Relaxed structures from a DFT study of interstitial F in amorphous InGaZnO4

They can include metastable forms and reference structures, such as a clean host or a free molecule. Learned potentials proposed many of the starting structures, and made any amorphous part.

A periodic cell (1 F, 24 Ga, 24 In, 96 O and 24 Zn atoms, charge -1), relaxed in r2SCAN:
169
Lattice="12.855 0 0 0 12.855 0 0 0 12.855" pbc="T T T"
O 5.47 7.56 0.173
O 8.218 7.753 0.322
O 0.874 7.751 0.448
In 2.908 7.982 0.442
O 11.107 8.488 0.373
O 3.043 10.04 0.473
F 9.126 5.273 0.766
Zn 4.743 10.907 0.878
In 7.942 11.647 0.918
O 0.791 4.075 0.994
O 0.21 10.823 1.021
Ga 6.709 8.742 1.073
Zn 11.214 10.377 1.143
Ga 5.901 0.859 1.155
In 5.21 5.835 1.391
Zn 0.675 0.533 1.467
Ga 10.29 0.977 1.456
In 11.628 4.181 1.508
Zn 9.792 7.096 1.476
Zn 2.403 3.16 1.604
O 4.365 1.744 1.804
Zn 8.278 3.667 1.843
O 10.036 2.783 1.87
Zn 12.799 7.19 1.963
O 6.077 12.08 2.041
O 2.231 12.249 2.01
O 6.572 4.501 2.078
O 3.5 6.938 2.099
O 11.783 0.273 2.176
O 11.325 6.072 2.212
O 5.304 9.436 2.202
O 7.878 9.901 2.159
O 7.042 1.921 2.292
O 9.066 12.765 2.377
O 3.721 4.287 2.651
In 1.343 10.551 2.786
O 1.557 1.852 2.878
O 10.584 10.44 3.02
In 5.455 3.043 3.141
O 6.137 6.854 3.131
In 3.273 0.65 3.27
O 9.57 7.733 3.304
O 0.324 8.624 3.258
Ga 3.006 5.727 3.437
Ga 9.082 9.449 3.461
O 8.835 4.761 3.557
O 1.218 6.133 3.583
Zn 4.673 8.15 3.553
Zn 7.921 0.82 3.666
O 11.913 3.745 3.678
In 6.2 10.785 3.68
O 2.769 9.374 3.794
Zn 11.009 12.302 3.815
Ga 7.13 5.524 3.935
Zn 10.092 2.962 4.02
Zn 11.804 9.489 4.233
Ga 1.719 7.93 4.366
O 12.841 11.259 4.363
O 4.263 12.003 4.388
In 0.223 1.974 4.492
O 4.305 1.994 4.638
Ga 0.111 4.991 4.554
In 9.999 6.154 4.575
O 11.139 1.265 4.677
O 3.44 6.935 4.804
O 8.593 2.158 4.876
O 6.261 4.124 4.892
O 8.037 9.855 4.907
O 6.913 12.5 4.933
O 5.373 9.389 5.066
O 1.168 3.705 5.346
Zn 3.658 10.36 5.252
O 11.911 6.193 5.393
O 7.906 6.582 5.429
In 5.153 0.437 5.825
O 10.949 8.969 5.828
Zn 4.666 3.6 5.899
O 9.982 11.909 5.861
O 0.998 0.699 5.963
Ga 0.602 11.798 6.021
O 1.226 8.108 6.119
In 6.994 8.457 6.132
Zn 8.104 11.507 6.088
O 2.19 10.969 6.366
Zn 10.362 1.003 6.458
In 7.62 2.832 6.511
O 9.801 4.92 6.465
Zn 12.257 7.734 6.609
O 3.493 4.779 6.723
Ga 10.717 10.513 6.797
In 3.862 6.85 6.947
O 5.626 2.23 6.98
Ga 1.902 3.9 7.055
Ga 8.283 5.747 7.117
Ga 1.954 9.392 7.221
O 5.881 7.078 7.253
O 8.604 1.135 7.409
O 3.802 9.084 7.398
O 12.367 11.078 7.384
Zn 11.433 5.202 7.519
O 7.115 10.347 7.482
O 11.736 1.866 7.592
O 4.547 12.627 7.682
O 0.553 4.866 7.808
Zn 0.766 1.222 7.9
O 2.413 2.345 7.899
O 7.454 4.321 7.983
O 8.392 7.32 8.064
In 5.08 10.677 8.226
O 11.661 7.047 8.254
O 9.801 10.056 8.307
In 4.337 1.869 8.62
O 2.743 6.883 8.702
O 1.171 9.21 8.813
Zn 6.676 7.282 9.045
In 10.07 8.033 9.108
Ga 8.197 10.655 9.13
Ga 8.516 1.073 9.213
Ga 11.377 2.659 9.187
O 0.969 12.598 9.251
O 11.121 4.475 9.365
In 1.063 5.984 9.47
In 12.634 10.577 9.566
Zn 2.731 12.115 9.68
O 6.833 1.639 9.758
In 3.02 8.659 9.837
O 3.747 10.578 9.85
O 6.438 11.249 9.838
O 4.703 3.528 9.914
O 9.872 1.994 9.993
In 6.781 3.868 10.008
O 8.903 12.242 9.977
O 5.309 8.265 10.072
O 0.034 2.181 10.15
O 4.002 0.704 10.33
O 8.201 9.173 10.292
O 6.585 5.995 10.547
O 11.273 9.118 10.551
O 1.878 4.501 10.74
O 11.789 12.063 10.85
Ga 11.092 5.483 10.91
O 9.729 6.73 10.927
In 6.025 0.075 10.987
Ga 0.27 0.492 10.968
O 12.612 6.571 10.995
Zn 6.283 9.607 10.996
Ga 3.554 3.999 11.29
O 0.913 9.662 11.302
Ga 5.037 6.779 11.356
O 3.2 7.308 11.389
Ga 10.092 12.382 11.425
O 8.133 3.964 11.556
O 1.912 12.404 11.724
Zn 9.634 2.813 11.778
In 0.568 3.327 11.903
Zn 8.164 5.933 11.879
Ga 12.568 8.272 11.892
In 9.506 8.913 11.914
Ga 3.237 0.82 12.092
O 11.288 4.077 12.157
O 4.574 5.131 12.311
O 2.886 2.591 12.407
O 10.017 1.01 12.502
O 0.262 1.361 12.635
Ga 1.535 10.796 12.601
O 7.197 0.481 12.658
O 6.514 10.259 12.737
O 9.692 10.993 12.67
O 4.655 12.726 12.73

A periodic cell (1 F, 24 Ga, 24 In, 96 O and 24 Zn atoms, charge -1), relaxed in HSE06:
169
Lattice="12.855 0 0 0 12.855 0 0 0 12.855" pbc="T T T"
O 5.533 7.534 0.177
O 8.255 7.819 0.338
O 0.867 7.721 0.416
In 2.877 7.971 0.424
O 11.134 8.521 0.351
O 3.042 10.018 0.464
F 9.009 5.279 0.748
Zn 4.744 10.897 0.866
In 7.94 11.653 0.923
O 0.784 4.033 0.994
O 0.222 10.827 1.046
Ga 6.727 8.764 1.062
Zn 11.217 10.396 1.139
Ga 5.895 0.851 1.167
In 5.226 5.847 1.399
Zn 0.663 0.525 1.484
Ga 10.268 0.988 1.453
In 11.637 4.172 1.5
Zn 9.75 7.08 1.479
Zn 2.397 3.148 1.631
O 4.359 1.731 1.82
O 10.032 2.797 1.865
Zn 8.261 3.675 1.872
Zn 12.753 7.236 1.939
O 6.073 12.075 2.043
O 2.227 12.243 2.032
O 6.542 4.494 2.103
O 11.308 6.069 2.115
O 3.503 6.932 2.066
O 11.759 0.275 2.16
O 5.317 9.431 2.196
O 7.866 9.928 2.184
O 7.017 1.926 2.302
O 9.047 12.783 2.369
O 3.699 4.282 2.677
In 1.336 10.557 2.804
O 1.551 1.834 2.912
O 10.57 10.45 3.019
In 5.432 3.042 3.144
O 6.107 6.828 3.164
In 3.272 0.644 3.273
O 9.596 7.741 3.316
O 0.319 8.626 3.256
Ga 3 5.747 3.417
Zn 4.667 8.157 3.543
Ga 9.078 9.448 3.464
O 8.822 4.787 3.569
O 1.218 6.137 3.586
Zn 7.909 0.83 3.671
O 11.916 3.75 3.659
In 6.201 10.783 3.67
O 2.75 9.371 3.786
Zn 11.02 12.313 3.81
Zn 10.098 2.962 4.017
Ga 7.109 5.51 3.96
Zn 11.795 9.499 4.217
Ga 1.703 7.931 4.368
O 12.839 11.263 4.369
O 4.26 12.013 4.387
In 0.226 1.982 4.52
Ga 0.093 5.002 4.537
O 4.307 1.981 4.639
In 9.962 6.173 4.61
O 11.15 1.276 4.68
O 3.425 6.947 4.791
O 8.587 2.175 4.876
O 6.252 4.104 4.901
O 8.031 9.832 4.914
O 6.906 12.491 4.934
O 5.37 9.401 5.053
Zn 3.648 10.367 5.227
O 11.894 6.215 5.346
O 1.108 3.717 5.38
O 7.888 6.585 5.446
In 5.154 0.433 5.816
O 10.956 8.995 5.819
Zn 4.656 3.585 5.906
O 9.98 11.914 5.883
O 0.986 0.684 5.97
Ga 0.6 11.784 6.03
O 1.224 8.114 6.125
In 6.966 8.46 6.128
Zn 8.103 11.485 6.074
O 2.183 10.949 6.355
Zn 10.371 1.008 6.466
In 7.601 2.82 6.507
O 9.81 4.954 6.476
Zn 12.241 7.735 6.588
O 3.472 4.785 6.69
Ga 10.722 10.518 6.806
In 3.851 6.845 6.919
O 5.615 2.218 6.99
Ga 1.887 3.92 7.062
Ga 8.285 5.746 7.128
O 5.854 7.087 7.232
Ga 1.962 9.387 7.23
O 8.616 1.173 7.415
O 3.81 9.086 7.417
O 12.374 11.063 7.401
O 7.096 10.343 7.486
O 11.755 1.868 7.597
Zn 11.435 5.227 7.557
O 4.548 12.627 7.662
Zn 0.78 1.21 7.904
O 2.412 2.363 7.893
O 0.573 4.899 7.852
O 7.445 4.312 7.962
O 8.364 7.303 8.09
O 11.591 7.079 8.219
In 5.09 10.702 8.225
O 9.769 10.049 8.281
In 4.314 1.856 8.617
O 2.78 6.87 8.696
O 1.23 9.236 8.846
Zn 6.638 7.246 9.027
In 10.038 8.048 9.107
Ga 8.199 10.662 9.129
Ga 8.534 1.074 9.214
Ga 11.398 2.651 9.189
O 0.987 12.593 9.265
O 11.115 4.459 9.369
In 1.149 5.959 9.517
In 12.649 10.567 9.58
Zn 2.737 12.085 9.722
O 6.856 1.627 9.767
In 3.102 8.642 9.796
O 6.449 11.267 9.839
O 4.708 3.496 9.925
O 3.785 10.567 9.851
O 9.91 1.957 9.991
In 6.777 3.845 9.979
O 8.917 12.243 9.967
O 5.337 8.253 10.093
O 0.046 2.178 10.164
O 4.017 0.695 10.327
O 8.226 9.197 10.305
O 6.571 5.962 10.534
O 11.266 9.12 10.524
O 1.905 4.482 10.783
O 11.79 12.067 10.838
Ga 11.121 5.49 10.892
O 12.633 6.585 10.948
O 9.754 6.73 10.93
In 6.038 0.084 10.992
Ga 0.278 0.481 10.965
Zn 6.314 9.618 10.987
Ga 3.584 3.974 11.319
O 0.869 9.693 11.325
Ga 5.058 6.772 11.377
O 3.228 7.325 11.383
Ga 10.098 12.391 11.419
O 8.151 3.939 11.483
O 1.93 12.389 11.73
Zn 9.663 2.815 11.751
Zn 8.187 5.894 11.806
In 0.579 3.304 11.912
Ga 12.564 8.278 11.871
In 9.529 8.934 11.916
Ga 3.247 0.81 12.089
O 11.307 4.089 12.149
O 4.579 5.133 12.328
O 2.912 2.573 12.418
O 10.018 1.013 12.501
O 0.301 1.342 12.629
Ga 1.535 10.794 12.619
O 7.188 0.474 12.67
O 6.517 10.269 12.737
O 9.687 11.011 12.67
O 4.665 12.73 12.728

A periodic cell (24 Ga, 24 In, 96 O and 24 Zn atoms), relaxed in r2SCAN:
168
Lattice="12.855 0 0 0 12.855 0 0 0 12.855" pbc="T T T"
O 5.548 7.5 0.147
O 8.299 7.517 0.309
In 2.848 7.951 0.429
O 11.098 8.516 0.364
O 0.828 7.724 0.451
O 3.025 10.006 0.526
Zn 4.767 10.826 0.869
In 7.952 11.58 0.908
O 0.83 4.059 0.981
O 0.194 10.868 1.027
Ga 6.736 8.65 1.083
Zn 11.205 10.383 1.133
Ga 5.891 0.787 1.175
Ga 10.285 0.952 1.45
In 5.206 5.783 1.351
Zn 0.681 0.494 1.465
In 11.687 4.08 1.509
Zn 9.858 7.205 1.487
Zn 2.431 3.104 1.575
O 4.358 1.687 1.815
O 10.004 2.778 1.835
Zn 8.203 3.46 1.962
O 6.576 4.44 2.025
O 11.255 6.004 2
Zn 12.782 7.114 1.973
O 8.061 9.717 1.956
O 3.509 6.918 2.065
O 6.129 12.007 2.052
O 2.223 12.222 2.05
O 11.797 0.377 2.246
O 5.378 9.412 2.229
O 7.005 1.849 2.338
O 9.063 12.738 2.362
O 3.73 4.273 2.604
In 1.322 10.517 2.789
O 1.565 1.843 2.876
O 6.167 6.851 3.044
O 10.59 10.473 3.018
In 5.424 3.019 3.144
O 0.312 8.574 3.246
In 3.255 0.626 3.303
O 8.828 4.84 3.415
Ga 2.985 5.701 3.387
O 9.795 7.791 3.352
Ga 9.093 9.452 3.43
O 1.191 6.087 3.549
Zn 4.673 8.113 3.53
Zn 7.939 0.762 3.693
O 11.902 3.726 3.667
In 6.127 10.793 3.74
O 2.761 9.347 3.784
Zn 11.034 12.289 3.832
Ga 7.122 5.52 3.882
Zn 10.13 2.913 4.046
Zn 11.762 9.419 4.204
Ga 1.716 7.9 4.354
O 12.828 11.214 4.373
O 4.272 11.978 4.416
In 0.225 1.924 4.476
Ga 0.12 4.948 4.576
In 9.972 6.128 4.585
O 11.127 1.251 4.732
O 4.294 1.98 4.653
O 8.533 2.234 4.793
O 6.243 4.146 4.85
O 3.427 6.894 4.765
O 7.964 9.86 4.806
O 6.915 12.494 4.968
O 5.333 9.337 5.082
O 1.163 3.653 5.341
Zn 3.629 10.325 5.256
O 11.898 6.156 5.372
O 7.907 6.578 5.391
In 5.158 0.443 5.845
O 10.957 8.953 5.846
Zn 4.696 3.602 5.912
O 9.976 11.877 5.878
O 1.008 0.663 5.953
Ga 0.603 11.763 6.021
O 1.238 8.061 6.115
In 6.983 8.44 6.117
Zn 8.106 11.464 6.084
O 9.767 4.886 6.445
O 2.185 10.932 6.381
Zn 10.417 0.932 6.524
In 7.661 2.829 6.521
Zn 12.261 7.698 6.591
O 3.485 4.754 6.712
Ga 10.734 10.491 6.812
In 3.849 6.82 6.926
O 5.658 2.229 6.984
Ga 1.905 3.861 7.049
Ga 8.253 5.738 7.103
O 5.879 7.023 7.207
Ga 1.947 9.351 7.226
O 8.64 1.144 7.404
O 3.797 9.05 7.424
O 12.371 11.079 7.404
Zn 11.416 5.17 7.507
O 7.116 10.308 7.465
O 11.764 1.813 7.635
O 4.561 12.621 7.698
O 0.55 4.84 7.775
Zn 0.797 1.18 7.902
O 2.43 2.316 7.902
O 7.474 4.306 8.008
O 8.381 7.323 8.029
O 11.655 7.011 8.232
In 5.082 10.662 8.22
O 9.795 10.034 8.308
In 4.356 1.86 8.628
O 2.75 6.846 8.697
O 1.169 9.175 8.821
Zn 6.655 7.258 8.997
In 10.077 8.015 9.082
Ga 8.205 10.637 9.133
Ga 8.539 1.074 9.211
Ga 11.393 2.639 9.208
O 1.001 12.578 9.27
O 11.154 4.457 9.361
In 1.056 5.955 9.441
In 12.655 10.567 9.575
Zn 2.761 12.094 9.703
O 6.878 1.654 9.802
In 3.037 8.632 9.812
O 6.456 11.237 9.825
O 4.74 3.504 9.919
O 3.773 10.553 9.865
O 9.849 2.046 10.006
O 5.315 8.234 10.047
O 8.923 12.24 9.957
In 6.824 3.853 10.064
O 0.046 2.163 10.169
O 4.04 0.685 10.347
O 8.2 9.152 10.302
O 6.586 5.972 10.5
O 11.283 9.097 10.537
O 1.887 4.479 10.721
O 11.802 12.058 10.844
Ga 11.109 5.472 10.899
O 9.745 6.717 10.883
In 6.051 0.057 10.993
Ga 0.291 0.475 10.982
O 12.627 6.556 10.98
Zn 6.265 9.589 10.977
Ga 3.562 3.971 11.266
Ga 5.04 6.76 11.336
O 0.918 9.654 11.32
O 3.216 7.309 11.39
Ga 10.103 12.372 11.413
O 8.163 4.051 11.704
O 1.93 12.39 11.745
Zn 9.645 2.82 11.81
Zn 8.129 6.011 11.808
In 0.589 3.311 11.895
Ga 12.565 8.259 11.872
In 9.513 8.895 11.896
Ga 3.269 0.79 12.109
O 11.268 4.081 12.172
O 4.581 5.113 12.275
O 2.908 2.564 12.399
O 10.031 0.998 12.495
O 0.267 1.349 12.649
Ga 1.538 10.785 12.619
O 9.701 10.981 12.639
O 7.203 0.442 12.679
O 6.521 10.178 12.732
O 4.669 12.662 12.747
